Relaxed structures from a DFT study of Mn at the coincidence interface of Ru(0001) with β-Si3N4(0001)

They can include metastable forms and reference structures, such as a clean host or a free molecule. Learned potentials proposed many of the starting structures, and made any amorphous part.

A slab (MnN96Ru150Si72, net moment 4.1 μB), relaxed in r2SCAN with the first 67 atoms held:
319
Lattice="13.5215 0 0 -6.7608 11.71 0 0 0 35.77" pbc="T T F"
N 11.282 1.07 15.294
N 2.063 1.39 15.295
N 6.953 1.432 15.294
N 4.525 4.998 15.295
N 0.169 5.326 15.295
N 8.827 5.316 15.28
N -2.257 8.893 15.28
N 2.044 9.211 15.294
N 6.948 9.215 15.28
Si 5.221 1.648 15.429
Si -1.186 2.462 15.429
Si 9.543 3.704 15.356
Si -1.563 5.524 15.421
Si 5.563 6.399 15.421
Si 2.723 7.604 15.429
Si 5.194 9.401 15.356
Si -1.219 10.318 15.356
Si -4.003 11.5 15.421
N 4.496 0.027 15.486
N -2.228 3.9 15.486
N 4.488 7.787 15.486
N 9.013 0.001 16.692
Si 10.805 0.17 16.692
Si 7.971 1.469 16.692
N 8.974 2.833 16.679
N 2.252 3.904 16.69
Si 8.375 6.158 16.708
N -4.508 7.808 16.66
Si -2.761 8.08 16.708
Si 7.904 9.185 16.708
Si 1.502 10.075 16.692
N -0.181 10.261 16.679
N 4.724 10.329 16.679
Si 1.597 2.174 16.758
N -0.166 2.264 16.848
N 4.882 2.631 16.848
Si 4.079 4.202 16.758
Si 1.082 5.337 16.758
N 2.041 6.818 16.848
N -2.109 6.414 16.856
N 6.606 6.427 16.856
N -4.501 10.583 16.856
Ru -3.128 5.488 18.645
Ru 6.313 7.772 18.645
Ru -3.189 10.163 18.645
Ru 2.24 0.791 18.666
Ru -0.457 0.888 18.69
Ru 6.22 3.066 18.69
Ru 9.002 3.11 18.708
Ru 4.955 5.45 18.666
Ru 7.588 5.405 18.734
Ru -0.438 5.472 18.666
Ru -1.716 7.775 18.734
Ru 0.995 7.76 18.69
Ru -0.434 10.147 18.708
Ru -5.877 10.243 18.734
Ru 4.95 10.166 18.708
Ru 4.944 0.763 18.763
Ru 3.578 3.05 18.85
Ru -1.814 3.144 18.763
Ru 0.849 3.183 18.85
Ru 2.329 5.48 18.85
Ru -4.508 7.808 18.815
Ru 3.627 7.806 18.763
Ru 7.614 0.785 18.866
Ru 10.392 0.82 18.866
Ru 2.272 10.108 18.866
N 4.504 0.002 6.499
N -2.253 3.906 6.5
N 4.507 7.806 6.499
N 11.257 1.064 6.699
N 2.05 1.436 6.705
N 6.972 1.413 6.699
N 4.492 4.963 6.705
N 0.216 5.315 6.706
N 8.81 5.338 6.694
N -2.267 8.867 6.694
N 2.051 9.238 6.699
N 6.976 9.219 6.694
Si 2.809 0.046 6.944
Si 5.39 1.45 6.945
Si 12.08 2.415 6.945
Si 9.57 3.949 6.933
Si -1.367 5.352 6.945
Si 5.316 6.315 6.944
Si 2.81 7.849 6.945
Si 5.393 9.256 6.933
Si -1.444 10.22 6.933
Si 10.763 0.187 8.049
Si 7.978 1.423 8.049
Si 8.299 6.202 8.045
Si -2.76 7.992 8.045
Si 7.98 9.23 8.045
Si 1.539 10.103 8.049
N 9.013 0.001 8.076
Si 1.538 2.298 8.057
N 9.06 2.851 8.139
N 2.253 3.905 8.085
Si 4.001 4.089 8.057
Si 1.219 5.327 8.057
N -4.508 7.808 8.07
N 4.697 10.246 8.139
N -0.238 10.327 8.139
N 4.696 2.439 8.154
N -0.238 2.521 8.154
N -2.063 6.343 8.151
N 6.522 6.423 8.151
N 2.3 6.753 8.154
N -4.462 10.658 8.151
N 4.506 0.001 9.552
N 11.294 1.003 9.568
N 1.979 1.429 9.575
N 7.005 1.476 9.568
Si 5.248 1.623 9.623
Si -1.221 2.451 9.623
Si 9.491 3.737 9.606
N -2.254 3.905 9.552
N 4.534 4.905 9.575
N 8.739 5.333 9.562
N 0.246 5.38 9.575
Si -1.511 5.526 9.621
Si 5.539 6.354 9.621
Si 2.731 7.639 9.623
N 4.507 7.807 9.552
N -2.227 8.808 9.562
N 1.98 9.235 9.568
N 7.007 9.283 9.562
Si 5.249 9.43 9.606
Si -1.221 10.257 9.606
Si -4.03 11.544 9.621
N 9.013 0.001 11.018
Si 10.769 0.186 11.004
Si 7.976 1.429 11.004
Si 1.534 2.293 11.013
N -0.229 2.47 11.049
N 4.736 2.473 11.049
N 9.012 2.868 11.026
N 2.253 3.905 11.024
Si 4.008 4.088 11.013
Si 1.216 5.333 11.013
Si 8.294 6.198 10.998
N -2.024 6.376 11.046
N 6.531 6.372 11.046
N 2.251 6.771 11.049
N -4.508 7.808 11.004
Si -2.754 7.99 10.998
Si 7.979 9.236 10.998
Si 1.535 10.099 11.005
N -0.229 10.277 11.026
N 4.736 10.279 11.026
N -4.51 10.675 11.046
N 11.289 1.031 12.45
N 6.984 1.457 12.45
N 8.771 5.327 12.44
N -2.239 8.838 12.44
N 2.007 9.226 12.449
N 6.986 9.258 12.44
N 4.503 0.003 12.497
N 2.009 1.422 12.458
Si 5.223 1.619 12.5
Si -1.212 2.475 12.5
Si 9.512 3.72 12.467
N -2.251 3.907 12.496
N 4.525 4.935 12.458
N 0.224 5.357 12.458
Si -1.535 5.52 12.496
Si 5.546 6.377 12.496
Si 2.747 7.62 12.5
N 4.506 7.804 12.497
Si 5.224 9.419 12.467
Si -1.218 10.284 12.467
Si -4.013 11.527 12.496
N 9.013 0.001 13.916
Si 10.776 0.182 13.882
Si 7.975 1.437 13.882
Si 1.538 2.287 13.895
N -0.219 2.464 13.943
N 4.735 2.485 13.943
N 9.019 2.868 13.893
N 2.252 3.905 13.923
Si 4.011 4.094 13.895
Si 1.209 5.333 13.895
Si 8.296 6.196 13.872
N -2.031 6.381 13.939
N 6.539 6.376 13.939
N 2.241 6.765 13.943
N -4.508 7.808 13.895
Si -2.753 7.993 13.872
Si 7.975 9.235 13.872
Si 1.528 10.094 13.882
N -0.233 10.283 13.894
N 4.732 10.273 13.893
N -4.511 10.667 13.939
Ru 0.914 1.538 20.807
Ru 3.59 1.501 20.829
Ru 6.284 1.565 20.815
Ru 11.733 1.576 20.816
Ru -0.496 3.943 20.828
Ru 4.967 3.925 20.808
Ru 7.648 3.888 20.795
Ru 10.339 3.92 20.769
Ru 0.872 6.242 20.806
Ru 9.008 6.203 20.791
Ru 3.66 6.26 20.828
Ru -3.118 8.603 20.791
Ru -0.435 8.584 20.795
Ru 2.258 8.562 20.817
Ru 4.985 8.6 20.769
Ru 7.626 8.61 20.79
Ru -1.807 10.896 20.768
Ru 6.303 10.945 20.794
Ru 8.99 1.58 20.887
Ru 2.252 3.902 20.854
Ru -1.829 6.235 20.872
Ru 6.311 6.271 20.87
Ru -4.49 10.912 20.871
Ru 0.893 10.898 20.888
Ru 3.633 10.937 20.888
Ru 2.247 0.775 22.945
Ru 0.882 3.119 22.947
Ru 3.616 3.114 22.95
Ru -0.457 5.472 22.944
Ru 2.256 5.482 22.949
Ru 4.961 5.465 22.945
Ru 7.663 5.462 22.94
Ru 10.347 5.46 22.946
Ru -1.803 7.812 22.941
Ru 6.31 7.825 22.947
Ru -3.145 10.141 22.947
Ru 7.654 10.15 22.94
Ru 4.961 0.766 22.965
Ru 7.644 0.777 22.957
Ru 10.367 0.796 22.957
Ru 13.064 0.785 22.954
Ru 6.304 3.119 22.951
Ru 9.011 3.145 22.953
Ru 11.7 3.129 22.963
Ru 0.905 7.809 22.953
Ru 3.614 7.819 22.963
Ru 9.011 7.808 22.96
Ru -0.472 10.139 22.954
Ru 2.264 10.142 22.957
Ru 4.975 10.141 22.953
Ru 0.903 1.56 25.11
Ru 3.599 1.56 25.113
Ru 6.303 1.561 25.113
Ru 9.011 1.561 25.113
Ru 11.719 1.561 25.114
Ru -0.454 3.907 25.108
Ru 2.251 3.902 25.096
Ru 4.952 3.904 25.117
Ru 7.658 3.906 25.106
Ru 10.36 3.907 25.111
Ru -1.808 6.245 25.116
Ru 0.897 6.241 25.114
Ru 3.604 6.24 25.116
Ru 6.308 6.247 25.117
Ru 9.008 6.244 25.104
Ru -3.156 8.585 25.102
Ru -0.454 8.584 25.108
Ru 2.246 8.58 25.113
Ru 4.962 8.588 25.112
Ru 7.659 8.588 25.103
Ru -4.509 10.925 25.117
Ru -1.808 10.924 25.114
Ru 0.899 10.926 25.115
Ru 3.603 10.929 25.115
Ru 6.31 10.929 25.109
Ru 2.25 0.777 27.239
Ru 7.66 0.776 27.242
Ru 10.363 0.778 27.244
Ru 13.069 0.776 27.25
Ru 0.887 3.115 27.223
Ru 3.603 3.116 27.234
Ru 6.315 3.116 27.23
Ru 9.011 3.122 27.243
Ru -0.457 5.462 27.239
Ru 2.248 5.464 27.235
Ru 4.956 5.463 27.231
Ru 7.661 5.465 27.242
Ru 10.36 5.464 27.244
Ru -1.809 7.805 27.241
Ru 3.604 7.816 27.233
Ru 6.31 7.806 27.245
Ru -3.159 10.142 27.243
Ru -0.454 10.144 27.243
Ru 2.249 10.148 27.243
Ru 4.958 10.15 27.243
Ru 7.659 10.143 27.242
Ru 4.954 0.775 27.253
Ru 11.712 3.122 27.253
Ru 0.895 7.803 27.252
Ru 9.012 7.805 27.254
Ru 0.898 1.561 29.288
Ru 3.602 1.56 29.297
Ru 6.306 1.559 29.287
Ru 9.012 1.557 29.29
Ru 11.714 1.556 29.289
Ru -0.456 3.903 29.288
Ru 2.223 3.883 29.29
Ru 4.979 3.882 29.3
Ru 7.66 3.904 29.287
Ru 10.361 3.901 29.291
Ru -1.805 6.243 29.296
Ru 0.904 6.237 29.297
Ru 6.302 6.238 29.302
Ru 9.009 6.243 29.292
Ru 3.602 6.276 29.3
Ru -3.158 8.583 29.292
Ru -0.456 8.584 29.29
Ru 2.246 8.582 29.287
Ru 4.959 8.585 29.288
Ru 7.658 8.584 29.292
Ru -4.511 10.928 29.296
Ru -1.808 10.924 29.29
Ru 0.899 10.927 29.292
Ru 3.601 10.931 29.29
Ru 6.307 10.924 29.291
Mn 3.589 4.679 31.337

A slab (MnN96Ru150Si72, net moment 4.8 μB), relaxed in r2SCAN with the first 67 atoms held:
319
Lattice="13.5215 0 0 -6.7608 11.71 0 0 0 35.77" pbc="T T F"
N 11.282 1.07 15.294
N 2.063 1.39 15.295
N 6.953 1.432 15.294
N 4.525 4.998 15.295
N 0.169 5.326 15.295
N 8.827 5.316 15.28
N -2.257 8.893 15.28
N 2.044 9.211 15.294
N 6.948 9.215 15.28
Si 5.221 1.648 15.429
Si -1.186 2.462 15.429
Si 9.543 3.704 15.356
Si -1.563 5.524 15.421
Si 5.563 6.399 15.421
Si 2.723 7.604 15.429
Si 5.194 9.401 15.356
Si -1.219 10.318 15.356
Si -4.003 11.5 15.421
N 4.496 0.027 15.486
N -2.228 3.9 15.486
N 4.488 7.787 15.486
N 9.013 0.001 16.692
Si 10.805 0.17 16.692
Si 7.971 1.469 16.692
N 8.974 2.833 16.679
N 2.252 3.904 16.69
Si 8.375 6.158 16.708
N -4.508 7.808 16.66
Si -2.761 8.08 16.708
Si 7.904 9.185 16.708
Si 1.502 10.075 16.692
N -0.181 10.261 16.679
N 4.724 10.329 16.679
Si 1.597 2.174 16.758
N -0.166 2.264 16.848
N 4.882 2.631 16.848
Si 4.079 4.202 16.758
Si 1.082 5.337 16.758
N 2.041 6.818 16.848
N -2.109 6.414 16.856
N 6.606 6.427 16.856
N -4.501 10.583 16.856
Ru -3.128 5.488 18.645
Ru 6.313 7.772 18.645
Ru -3.189 10.163 18.645
Ru 2.24 0.791 18.666
Ru -0.457 0.888 18.69
Ru 6.22 3.066 18.69
Ru 9.002 3.11 18.708
Ru 4.955 5.45 18.666
Ru 7.588 5.405 18.734
Ru -0.438 5.472 18.666
Ru -1.716 7.775 18.734
Ru 0.995 7.76 18.69
Ru -0.434 10.147 18.708
Ru -5.877 10.243 18.734
Ru 4.95 10.166 18.708
Ru 4.944 0.763 18.763
Ru 3.578 3.05 18.85
Ru -1.814 3.144 18.763
Ru 0.849 3.183 18.85
Ru 2.329 5.48 18.85
Ru -4.508 7.808 18.815
Ru 3.627 7.806 18.763
Ru 7.614 0.785 18.866
Ru 10.392 0.82 18.866
Ru 2.272 10.108 18.866
Mn 3.412 10.902 5.825
N 4.489 0.004 6.496
N 11.238 3.872 6.493
N 4.526 7.814 6.496
Si 5.342 9.54 6.592
N 11.174 1.008 6.708
N 2.039 1.438 6.694
N 6.965 1.398 6.691
N 4.514 4.973 6.716
N 0.19 5.289 6.692
N 8.8 5.352 6.688
N -2.264 8.859 6.686
N 2.153 9.337 6.681
N 6.961 9.287 6.685
Si 2.78 0.037 6.94
Si 5.376 1.447 6.946
Si 12.028 2.38 6.945
Si 9.541 3.959 6.937
Si -1.39 5.33 6.945
Si 2.887 7.874 6.931
Si -1.469 10.223 6.938
Si 5.306 6.355 6.955
N 9.02 0.011 8.035
Si 1.531 2.3 8.047
Si 1.207 5.342 8.036
Si 8.282 6.218 8.046
Si -2.778 7.992 8.038
Si 7.936 9.229 8.015
Si 7.958 1.446 8.053
N -0.276 2.475 8.135
N 9.05 2.855 8.142
N 2.24 3.916 8.071
Si 4.001 4.103 8.052
N -2.075 6.338 8.14
N 2.245 6.817 8.115
N 9.006 7.813 8.06
Si 1.523 10.111 8.089
N -0.24 10.316 8.131
Si 10.795 0.182 8.192
N 4.696 2.442 8.152
N 6.522 6.428 8.159
N 4.72 10.298 8.17
N -4.461 10.655 8.153
N 4.507 0 9.545
N -2.259 3.92 9.545
N 4.49 7.806 9.546
N 11.282 1.049 9.621
N 1.974 1.436 9.566
N 7.004 1.472 9.565
Si 5.239 1.623 9.623
Si -1.22 2.484 9.638
Si 9.484 3.751 9.613
N 4.522 4.912 9.575
N 8.736 5.338 9.559
N 0.242 5.383 9.562
Si -1.515 5.541 9.616
Si 5.535 6.364 9.618
Si 2.731 7.64 9.615
N -2.228 8.804 9.555
N 1.971 9.241 9.564
N 7.003 9.272 9.557
Si 5.253 9.429 9.562
Si -1.23 10.252 9.611
Si -4.038 11.541 9.614
N 9.015 0.002 11.001
Si 10.777 0.173 11.041
Si 7.977 1.434 11.008
Si 1.539 2.297 11.012
N 4.735 2.475 11.046
N 9.009 2.873 11.025
N 2.251 3.908 11.016
Si 4.005 4.093 11.012
Si 1.212 5.334 11.007
Si 8.288 6.203 10.998
N -2.024 6.381 11.042
N 6.526 6.372 11.045
N 2.24 6.776 11.037
N 9.011 7.809 11
Si -2.761 7.992 10.998
Si 7.971 9.236 10.988
Si 1.53 10.101 11.014
N -0.231 10.277 11.023
N 4.741 10.275 11.019
N -4.513 10.678 11.041
N -0.225 2.485 11.05
N 6.984 1.456 12.446
N 8.769 5.33 12.437
N -2.24 8.84 12.437
N 2.005 9.226 12.446
N 6.987 9.257 12.436
N 4.502 0.004 12.49
N 11.293 1.032 12.463
N 2.009 1.424 12.453
Si 5.221 1.62 12.501
Si -1.211 2.48 12.507
Si 9.509 3.725 12.47
N -2.253 3.908 12.489
N 4.522 4.936 12.456
N 0.222 5.357 12.452
Si -1.536 5.524 12.495
Si 5.544 6.378 12.496
Si 2.748 7.618 12.497
N 4.504 7.803 12.492
Si 5.226 9.418 12.459
Si -1.221 10.285 12.469
Si -4.017 11.526 12.494
N 9.014 0 13.907
Si 10.778 0.177 13.893
Si 7.975 1.437 13.885
Si 1.54 2.288 13.896
N -0.217 2.467 13.942
N 4.735 2.485 13.94
N 9.018 2.868 13.891
N 2.252 3.905 13.916
Si 4.01 4.096 13.896
Si 1.207 5.333 13.894
Si 8.295 6.197 13.875
N -2.031 6.382 13.936
N 6.538 6.376 13.937
N 2.239 6.766 13.937
N -4.509 7.808 13.892
Si -2.755 7.994 13.874
Si 7.973 9.235 13.871
Si 1.528 10.093 13.885
N -0.233 10.283 13.89
N 4.732 10.27 13.89
N -4.512 10.668 13.935
Ru 0.914 1.538 20.808
Ru 3.59 1.501 20.829
Ru 6.286 1.565 20.815
Ru 11.733 1.575 20.816
Ru -0.495 3.941 20.829
Ru 4.968 3.924 20.808
Ru 7.648 3.886 20.795
Ru 10.34 3.919 20.768
Ru 0.873 6.241 20.807
Ru 9.008 6.202 20.79
Ru 3.661 6.26 20.829
Ru -3.117 8.602 20.791
Ru -0.433 8.583 20.794
Ru 2.259 8.562 20.817
Ru 4.985 8.599 20.769
Ru 7.627 8.609 20.79
Ru -1.807 10.896 20.767
Ru 6.304 10.945 20.793
Ru 8.991 1.579 20.888
Ru 2.252 3.901 20.853
Ru -1.828 6.234 20.871
Ru 6.312 6.27 20.871
Ru -4.489 10.911 20.871
Ru 0.894 10.897 20.888
Ru 3.634 10.936 20.889
Ru 2.248 0.773 22.945
Ru 0.883 3.117 22.949
Ru 3.618 3.11 22.948
Ru -0.456 5.47 22.944
Ru 2.256 5.481 22.948
Ru 4.964 5.464 22.944
Ru 7.665 5.46 22.939
Ru 10.348 5.459 22.947
Ru -1.802 7.81 22.941
Ru 6.312 7.823 22.947
Ru -3.144 10.139 22.947
Ru 7.656 10.148 22.94
Ru 4.962 0.763 22.965
Ru 7.645 0.775 22.958
Ru 10.369 0.795 22.958
Ru 13.066 0.783 22.954
Ru 6.306 3.117 22.953
Ru 9.012 3.143 22.954
Ru 11.701 3.127 22.964
Ru 0.906 7.808 22.953
Ru 3.616 7.818 22.965
Ru 9.013 7.806 22.959
Ru -0.471 10.137 22.955
Ru 2.265 10.139 22.957
Ru 4.976 10.139 22.955
Ru 0.903 1.56 25.111
Ru 3.601 1.558 25.109
Ru 6.306 1.561 25.115
Ru 9.012 1.559 25.114
Ru 11.722 1.559 25.116
Ru -0.45 3.902 25.109
Ru 2.253 3.9 25.088
Ru 4.954 3.902 25.111
Ru 7.659 3.902 25.107
Ru 10.362 3.904 25.112
Ru -1.807 6.242 25.115
Ru 0.899 6.238 25.111
Ru 3.606 6.239 25.11
Ru 6.31 6.245 25.114
Ru 9.011 6.241 25.103
Ru -3.154 8.582 25.102
Ru -0.453 8.581 25.107
Ru 2.251 8.578 25.114
Ru 4.961 8.586 25.113
Ru 7.662 8.586 25.102
Ru -4.507 10.922 25.116
Ru -1.806 10.921 25.113
Ru 0.901 10.924 25.115
Ru 3.605 10.926 25.115
Ru 6.312 10.926 25.109
Ru -0.449 0.776 27.248
Ru 2.253 0.776 27.237
Ru 4.956 0.774 27.25
Ru 7.661 0.775 27.24
Ru 10.365 0.775 27.241
Ru 0.9 3.118 27.241
Ru 3.604 3.116 27.241
Ru 6.307 3.119 27.248
Ru 9.011 3.119 27.241
Ru -0.452 5.459 27.237
Ru 2.253 5.46 27.24
Ru 4.957 5.46 27.236
Ru 7.662 5.461 27.239
Ru 10.363 5.462 27.242
Ru -1.806 7.802 27.24
Ru 0.898 7.799 27.249
Ru 6.311 7.803 27.242
Ru -3.157 10.14 27.242
Ru -0.452 10.141 27.241
Ru 2.252 10.143 27.242
Ru 4.958 10.145 27.241
Ru 7.662 10.141 27.24
Ru 11.717 3.119 27.251
Ru 3.606 7.801 27.251
Ru 9.013 7.801 27.253
Ru 0.899 1.559 29.289
Ru 3.605 1.554 29.288
Ru 6.31 1.558 29.288
Ru 9.012 1.555 29.288
Ru 11.719 1.554 29.288
Ru -0.453 3.897 29.288
Ru 2.253 3.897 29.281
Ru 4.953 3.895 29.288
Ru 7.662 3.898 29.287
Ru 10.364 3.9 29.288
Ru -1.803 6.239 29.293
Ru 0.904 6.238 29.288
Ru 3.605 6.24 29.288
Ru 6.307 6.239 29.293
Ru 9.012 6.239 29.29
Ru -3.156 8.581 29.29
Ru -0.454 8.582 29.288
Ru 2.251 8.579 29.288
Ru 4.96 8.582 29.288
Ru 7.661 8.581 29.29
Ru -4.509 10.925 29.294
Ru -1.805 10.921 29.288
Ru 0.901 10.924 29.288
Ru 3.603 10.925 29.289
Ru 6.31 10.921 29.287
